Relaxed structures from a DFT study of gaseous AsCl2(NHtBu); name: (tert-butylamino)dichloroarsine

They can include metastable forms and fragments. An ion may have rearranged or come apart. Learned potentials proposed many of the starting structures.

The neutral form of AsCl2(NHtBu) (1 As, 4 C, 2 Cl, 10 H and 1 N atoms, singlet), relaxed in ωB97X-D3(BJ):
18
pbc="F F F"
As -0.658 0.32 2.427
Cl -2.655 -0.235 3.07
Cl -1.049 2.487 2.164
C -0.148 1.04 -1.155
C 0.162 -0.188 -0.287
C 1.538 -0.034 0.367
C 0.13 -1.461 -1.141
N -0.861 -0.34 0.769
H -1.143 0.943 -1.62
H 0.594 1.145 -1.962
H -0.144 1.958 -0.549
H 2.318 0 -0.408
H 1.758 -0.88 1.036
H 1.612 0.904 0.944
H 0.369 -2.343 -0.528
H 0.855 -1.395 -1.968
H -0.871 -1.609 -1.578
H -1.811 -0.312 0.419

The cation of AsCl2(NHtBu) (1 As, 4 C, 2 Cl, 10 H and 1 N atoms, charge +1, doublet), relaxed in ωB97X-D3(BJ):
18
pbc="F F F"
As -0.672 0.11 2.607
Cl -2.735 -0.245 2.977
Cl -0.67 2.24 2.422
C -0.124 1.058 -1.259
C 0.17 -0.129 -0.302
C 1.536 0.006 0.367
C 0.031 -1.467 -1.073
N -0.88 -0.114 0.689
H -1.121 0.971 -1.718
H 0.629 1.033 -2.06
H -0.05 2.015 -0.725
H 2.319 -0.003 -0.404
H 1.737 -0.835 1.049
H 1.627 0.957 0.914
H 0.205 -2.326 -0.41
H 0.792 -1.476 -1.867
H -0.959 -1.563 -1.543
H -1.834 -0.232 0.335

The anion of AsCl2(NHtBu) (1 As, 4 C, 2 Cl, 10 H and 1 N atoms, charge -1, doublet), relaxed in ωB97X-D3(BJ):
18
pbc="F F F"
As 1.995 -1.826 0.087
Cl 2.108 -2.052 2.665
Cl 1.92 -1.551 -2.324
C 0.009 1.191 -1.227
C -0.15 0.242 -0.029
C -0.778 1.008 1.145
C -1.065 -0.933 -0.408
N 1.182 -0.214 0.42
H 0.64 2.049 -0.943
H 0.497 0.669 -2.061
H -0.973 1.569 -1.56
H -1.76 1.422 0.861
H -0.128 1.844 1.451
H -0.918 0.342 2.012
H -1.173 -1.622 0.445
H -2.065 -0.564 -0.694
H -0.645 -1.493 -1.256
H 1.303 -0.08 1.416

The neutral form of AsCl(NHtBu) (1 As, 4 C, 1 Cl, 10 H and 1 N atoms, doublet), relaxed in ωB97X-D3(BJ):
17
pbc="F F F"
As 2.479 1.045 -0.87
Cl 3.026 1.261 1.267
C -0.532 1.369 0.057
C -0.139 -0.096 -0.136
C -1.188 -0.809 -0.999
C -0.012 -0.799 1.224
N 1.143 -0.159 -0.869
H -0.585 1.89 -0.912
H 0.186 1.897 0.703
H -1.522 1.431 0.536
H -2.167 -0.817 -0.494
H -0.895 -1.856 -1.184
H -1.295 -0.305 -1.971
H -0.974 -0.785 1.761
H 0.747 -0.306 1.847
H 0.285 -1.852 1.088
H 1.444 -1.109 -1.048

The cation of AsCl(NHtBu) (1 As, 4 C, 1 Cl, 10 H and 1 N atoms, charge +1, singlet), relaxed in ωB97X-D3(BJ):
17
pbc="F F F"
As -0.828 2.185 1.267
Cl -2.788 2.407 1.983
C 0.342 -1.444 0.676
C 0.127 -0.143 -0.104
C -0.361 -0.42 -1.53
C 1.384 0.723 -0.103
N -0.966 0.607 0.588
H -0.579 -2.047 0.71
H 1.116 -2.044 0.175
H 0.673 -1.243 1.706
H 0.402 -1.001 -2.069
H -1.291 -1.01 -1.526
H -0.537 0.516 -2.08
H 1.233 1.67 -0.648
H 2.196 0.186 -0.613
H 1.735 0.94 0.921
H -1.859 0.119 0.645

The anion of AsCl(NHtBu) (1 As, 4 C, 1 Cl, 10 H and 1 N atoms, charge -1, singlet), relaxed in ωB97X-D3(BJ):
17
pbc="F F F"
As 0.06 1.965 -2.045
Cl -1.227 3.465 -0.734
C 1.561 -0.429 -0.145
C 0.047 -0.217 -0.042
C -0.26 0.699 1.154
C -0.645 -1.574 0.161
N -0.44 0.342 -1.313
H 1.974 -0.815 0.804
H 1.793 -1.141 -0.954
H 2.044 0.531 -0.387
H -1.344 0.883 1.233
H 0.221 1.677 1.006
H 0.098 0.255 2.101
H -0.441 -2.239 -0.695
H -0.293 -2.068 1.083
H -1.738 -1.443 0.243
H -1.41 0.11 -1.471
